Relaxed crystal structures

GdBiCuO4 (I4mm), relaxed in r2SCAN+rVV10:
{"group": "I4mm", "cell": {"a": 3.873, "c": 12.423}, "sites": [["Gd", "2a", 0, 0, 0], ["Bi", "2a", 0, 0, 0.2994], ["Cu", "2a", 0, 0, 0.6316], ["O", "4b", 0, 0.5, 0.1206], ["O", "4b", 0, 0.5, 0.3905]]}

GdCu2I5 (I4/m), relaxed in r2SCAN+rVV10:
{"group": "I4/m", "cell": {"a": 9.482, "c": 6.017}, "sites": [["Gd", "2a", 0, 0, 0], ["I", "2b", 0, 0, 0.5], ["I", "8h", 0.303, 0.1111, 0], ["Cu", "4d", 0, 0.5, 0.25]]}

GdCu2Br5 (I4/m), relaxed in r2SCAN+rVV10:
{"group": "I4/m", "cell": {"a": 8.81, "c": 5.587}, "sites": [["Gd", "2a", 0, 0, 0], ["Br", "2b", 0, 0, 0.5], ["Br", "8h", 0.3008, 0.1141, 0], ["Cu", "4d", 0, 0.5, 0.25]]}

GdCu2I4Br (I4/m), relaxed in r2SCAN+rVV10:
{"group": "I4/m", "cell": {"a": 9.605, "c": 5.621}, "sites": [["Gd", "2a", 0, 0, 0], ["Br", "2b", 0, 0, 0.5], ["I", "8h", 0.2986, 0.1111, 0], ["Cu", "4d", 0, 0.5, 0.25]]}

GdCu2I5 (C2/c), relaxed in r2SCAN+rVV10:
{"group": "C2/c", "cell": {"a": 14.549, "b": 7.363, "c": 10.864, "beta": 112.24}, "sites": [["Gd", "4a", 0, 0, 0], ["I", "4e", 0, 0.1839, 0.25], ["I", "8f", 0.0938, 0.6527, 0.4454], ["I", "8f", 0.206, 0.1564, 0.653], ["Cu", "8f", 0.2544, 0.6786, 0.3908]]}

KGdCuI5 (C2/c), relaxed in r2SCAN+rVV10:
{"group": "C2/c", "cell": {"a": 9.703, "b": 12.942, "c": 10.948, "beta": 112.21}, "sites": [["Gd", "4b", 0, 0.5, 0], ["K", "4e", 0, 0.8746, 0.25], ["Cu", "4e", 0, 0.1859, 0.25], ["I", "4e", 0, 0.6007, 0.25], ["I", "8f", 0.1855, 0.0804, 0.4494], ["I", "8f", 0.1339, 0.297, 0.1312]]}

LiGdCuBr5 (I-4), relaxed in r2SCAN+rVV10:
{"group": "I-4", "cell": {"a": 8.815, "c": 5.701}, "sites": [["Gd", "2a", 0, 0, 0], ["Br", "2b", 0, 0, 0.5], ["Br", "8g", 0.3008, 0.1113, 0.992], ["Cu", "2c", 0, 0.5, 0.25], ["Li", "2d", 0, 0.5, 0.75]]}
